Relaxed structures from a DFT study of P on Zn's site in ZnO (P63mc)

They can include metastable forms, forms that only their symmetry keeps from distorting, and reference structures, such as a clean host or a free molecule. Many lattices were held, and may come from another functional. Learned potentials proposed many of the starting structures, and made any amorphous part.

A supercell with the defect (36 O, 1 P and 35 Zn atoms, charge +3), relaxed in r2SCAN:
72
Lattice="1.6177 -8.4059 -5.2115 -1.6177 8.4059 -5.2115 9.7063 0 -5.2115" pbc="T T T"
O 8.072 -0.933 -13.663
Zn 9.691 -1.865 -13.054
Zn 8.09 0.923 -13.038
O 8.082 -4.663 -11.088
O 6.441 -1.897 -11.054
O 9.718 -1.824 -11.072
O 4.85 0.933 -11.078
O 8.108 0.929 -11.059
O 8.104 6.551 -11.061
O 6.471 3.737 -11.041
Zn 3.24 1.867 -10.451
Zn 6.567 -3.702 -10.39
Zn 9.712 -3.709 -10.448
Zn 1.628 -0.943 -10.423
Zn 4.855 -0.933 -10.399
Zn 8.074 -0.941 -10.432
Zn 6.477 1.873 -10.425
Zn 4.865 4.682 -10.426
Zn 8.084 4.69 -10.437
O 8.079 -6.521 -8.458
O 3.234 -3.762 -8.456
O 6.469 -3.748 -8.455
O 9.698 -3.728 -8.475
O 8.094 -0.937 -8.462
O 3.236 1.864 -8.459
O 8.101 4.675 -8.463
O 1.625 -0.923 -8.43
O 4.853 -0.927 -8.41
O 0.009 1.858 -8.433
O 6.459 1.862 -8.431
O 1.63 4.666 -8.425
O 4.834 4.667 -8.432
Zn 1.622 0.936 -7.927
Zn 4.849 0.938 -7.92
Zn -0.021 3.743 -7.856
Zn 3.236 3.723 -7.927
Zn 6.485 3.751 -7.86
Zn 6.567 -7.52 -7.802
Zn 1.596 -4.667 -7.792
Zn 8.108 -4.653 -7.794
Zn 4.856 -4.569 -7.797
Zn 3.229 -1.879 -7.831
Zn 6.493 -1.86 -7.82
Zn 9.7 -1.874 -7.821
Zn 8.079 0.917 -7.824
Zn 1.621 6.53 -7.792
Zn 4.855 6.539 -7.822
O 3.25 -7.472 -5.869
O 4.86 -4.68 -5.864
O 3.236 -1.877 -5.854
O 0.006 3.726 -5.875
O 1.614 -4.678 -5.827
O 6.455 -1.84 -5.844
O 8.057 0.933 -5.846
O 1.646 6.501 -5.82
O 1.955 1.123 -5.713
O 4.519 1.125 -5.712
O 3.235 3.344 -5.715
Zn 1.61 -6.548 -5.216
Zn 3.229 -3.761 -5.207
Zn 1.632 -1.037 -5.182
Zn 4.837 -1.036 -5.18
Zn 8.101 -0.94 -5.211
Zn -0.096 1.934 -5.18
P 3.235 1.864 -5.199
Zn 6.562 1.949 -5.181
Zn 1.52 4.686 -5.18
O 3.235 1.867 -3.629
O 1.639 -0.931 -3.246
O 4.836 -0.922 -3.245
O 0.005 1.871 -3.246
Zn 1.52 0.877 -2.591

A supercell with the defect (36 O, 1 P and 35 Zn atoms, charge +3), relaxed in HSE06:
72
Lattice="1.6177 -8.4059 -5.2115 -1.6177 8.4059 -5.2115 9.7063 0 -5.2115" pbc="T T T"
O 8.072 -0.933 -13.659
Zn 9.693 -1.864 -13.053
Zn 8.097 0.922 -13.037
O 8.086 -4.661 -11.085
O 6.444 -1.897 -11.052
O 9.72 -1.822 -11.068
O 4.851 0.929 -11.081
O 8.11 0.933 -11.057
O 8.098 6.552 -11.058
O 6.469 3.737 -11.039
Zn 3.242 1.865 -10.462
Zn 6.576 -3.699 -10.386
Zn 9.715 -3.707 -10.446
Zn 1.624 -0.943 -10.428
Zn 4.855 -0.938 -10.404
Zn 8.077 -0.936 -10.43
Zn 6.475 1.872 -10.429
Zn 4.865 4.681 -10.428
Zn 8.079 4.692 -10.434
O 8.083 -6.524 -8.454
O 3.234 -3.757 -8.453
O 6.473 -3.743 -8.452
O 9.699 -3.73 -8.472
O 8.093 -0.934 -8.459
O 3.237 1.864 -8.469
O 8.101 4.675 -8.459
O 1.623 -0.921 -8.432
O 4.851 -0.925 -8.412
O 0.012 1.857 -8.436
O 6.457 1.862 -8.433
O 1.632 4.662 -8.427
O 4.835 4.664 -8.432
Zn 1.626 0.938 -7.939
Zn 4.846 0.94 -7.93
Zn -0.019 3.741 -7.856
Zn 3.237 3.72 -7.936
Zn 6.485 3.748 -7.858
Zn 6.575 -7.528 -7.806
Zn 1.597 -4.665 -7.79
Zn 8.109 -4.655 -7.792
Zn 4.858 -4.56 -7.803
Zn 3.227 -1.874 -7.832
Zn 6.491 -1.853 -7.818
Zn 9.695 -1.878 -7.819
Zn 8.076 0.919 -7.824
Zn 1.62 6.524 -7.791
Zn 4.858 6.533 -7.821
O 3.25 -7.472 -5.873
O 4.86 -4.681 -5.869
O 3.234 -1.879 -5.853
O 0.001 3.729 -5.873
O 1.614 -4.678 -5.826
O 6.451 -1.839 -5.841
O 8.055 0.936 -5.845
O 1.643 6.499 -5.82
O 1.958 1.126 -5.712
O 4.515 1.128 -5.711
O 3.235 3.34 -5.713
Zn 1.611 -6.548 -5.221
Zn 3.231 -3.764 -5.211
Zn 1.633 -1.042 -5.176
Zn 4.832 -1.042 -5.175
Zn 8.096 -0.936 -5.209
Zn -0.099 1.941 -5.176
P 3.235 1.864 -5.2
Zn 6.566 1.955 -5.176
Zn 1.512 4.686 -5.176
O 3.236 1.867 -3.633
O 1.636 -0.936 -3.242
O 4.836 -0.929 -3.242
O 0.004 1.872 -3.243
Zn 1.515 0.872 -2.596

A supercell with the defect (36 O, 1 P and 35 Zn atoms, charge +3), relaxed in PBEsol:
72
Lattice="1.6177 -8.4059 -5.2115 -1.6177 8.4059 -5.2115 9.7063 0 -5.2115" pbc="T T T"
O 8.073 -0.933 -13.662
Zn 9.692 -1.865 -13.053
Zn 8.094 0.922 -13.036
O 8.086 -4.662 -11.089
O 6.443 -1.895 -11.054
O 9.717 -1.824 -11.072
O 4.852 0.931 -11.078
O 8.108 0.929 -11.058
O 8.101 6.551 -11.059
O 6.47 3.738 -11.04
Zn 3.241 1.867 -10.458
Zn 6.575 -3.699 -10.387
Zn 9.714 -3.707 -10.445
Zn 1.626 -0.942 -10.424
Zn 4.856 -0.934 -10.4
Zn 8.075 -0.939 -10.429
Zn 6.476 1.873 -10.426
Zn 4.865 4.683 -10.425
Zn 8.082 4.691 -10.434
O 8.082 -6.522 -8.455
O 3.231 -3.759 -8.455
O 6.474 -3.745 -8.454
O 9.698 -3.729 -8.474
O 8.094 -0.936 -8.461
O 3.236 1.865 -8.465
O 8.101 4.675 -8.461
O 1.622 -0.924 -8.432
O 4.852 -0.928 -8.412
O 0.008 1.858 -8.436
O 6.46 1.863 -8.433
O 1.629 4.666 -8.428
O 4.836 4.667 -8.433
Zn 1.623 0.937 -7.934
Zn 4.849 0.939 -7.926
Zn -0.021 3.742 -7.857
Zn 3.236 3.724 -7.932
Zn 6.485 3.748 -7.859
Zn 6.572 -7.525 -7.803
Zn 1.596 -4.667 -7.789
Zn 8.109 -4.654 -7.791
Zn 4.857 -4.561 -7.8
Zn 3.228 -1.877 -7.832
Zn 6.492 -1.857 -7.818
Zn 9.698 -1.877 -7.818
Zn 8.078 0.917 -7.823
Zn 1.621 6.527 -7.79
Zn 4.857 6.537 -7.821
O 3.249 -7.473 -5.87
O 4.86 -4.679 -5.868
O 3.234 -1.878 -5.857
O 0.002 3.727 -5.877
O 1.614 -4.678 -5.826
O 6.455 -1.84 -5.843
O 8.057 0.933 -5.846
O 1.644 6.503 -5.821
O 1.944 1.117 -5.72
O 4.53 1.119 -5.719
O 3.235 3.357 -5.72
Zn 1.611 -6.548 -5.217
Zn 3.231 -3.762 -5.208
Zn 1.631 -1.042 -5.178
Zn 4.835 -1.042 -5.177
Zn 8.099 -0.938 -5.209
Zn -0.1 1.938 -5.177
P 3.236 1.864 -5.202
Zn 6.567 1.953 -5.176
Zn 1.513 4.688 -5.178
O 3.236 1.867 -3.618
O 1.637 -0.936 -3.244
O 4.836 -0.927 -3.243
O 0.003 1.872 -3.244
Zn 1.516 0.872 -2.592

A supercell with the defect (36 O, 1 P and 35 Zn atoms, charge +3), relaxed in RPBE:
72
Lattice="1.6177 -8.4059 -5.2115 -1.6177 8.4059 -5.2115 9.7063 0 -5.2115" pbc="T T T"
O 8.067 -0.932 -13.668
Zn 9.686 -1.867 -13.064
Zn 8.079 0.925 -13.043
O 8.076 -4.666 -11.099
O 6.427 -1.897 -11.059
O 9.711 -1.818 -11.081
O 4.846 0.939 -11.068
O 8.106 0.925 -11.062
O 8.113 6.551 -11.065
O 6.471 3.74 -11.038
Zn 9.703 -3.705 -10.459
Zn 6.554 -3.706 -10.399
Zn 1.636 -0.941 -10.418
Zn 4.854 -0.923 -10.385
Zn 8.062 -0.947 -10.438
Zn 3.241 1.873 -10.424
Zn 6.48 1.873 -10.421
Zn 4.865 4.688 -10.42
Zn 8.097 4.684 -10.447
O 8.07 -6.519 -8.461
O 3.238 -3.774 -8.46
O 6.466 -3.755 -8.46
O 9.694 -3.726 -8.484
O 8.096 -0.94 -8.467
O 8.108 4.673 -8.47
O 1.625 -0.927 -8.425
O 4.854 -0.93 -8.396
O 0.005 1.853 -8.43
O 3.237 1.863 -8.434
O 6.465 1.861 -8.426
O 1.629 4.671 -8.419
O 4.832 4.672 -8.426
Zn 1.616 0.931 -7.909
Zn 4.858 0.936 -7.899
Zn -0.026 3.743 -7.869
Zn 3.234 3.729 -7.908
Zn 6.488 3.753 -7.871
Zn 6.553 -7.51 -7.793
Zn 1.599 -4.672 -7.788
Zn 8.108 -4.651 -7.793
Zn 4.857 -4.585 -7.789
Zn 3.228 -1.894 -7.836
Zn 6.497 -1.869 -7.823
Zn 9.707 -1.872 -7.826
Zn 8.09 0.915 -7.831
Zn 1.621 6.536 -7.79
Zn 4.844 6.548 -7.827
O 3.257 -7.468 -5.859
O 4.86 -4.68 -5.855
O 3.233 -1.872 -5.858
O 8.056 0.929 -5.851
O 0.014 3.716 -5.888
O 1.613 -4.678 -5.822
O 6.458 -1.836 -5.846
O 1.652 6.503 -5.818
O 1.945 1.115 -5.715
O 4.53 1.121 -5.713
O 3.235 3.355 -5.717
Zn 1.608 -6.552 -5.214
Zn 3.23 -3.753 -5.202
Zn 1.624 -1.028 -5.189
Zn 4.839 -1.022 -5.191
Zn 8.108 -0.943 -5.216
Zn -0.085 1.92 -5.19
P 3.235 1.863 -5.197
Zn 6.556 1.942 -5.189
Zn 1.53 4.681 -5.189
O 3.234 1.867 -3.614
O 4.829 -0.911 -3.252
O 0.015 1.869 -3.25
O 1.642 -0.924 -3.249
Zn 1.537 0.885 -2.582
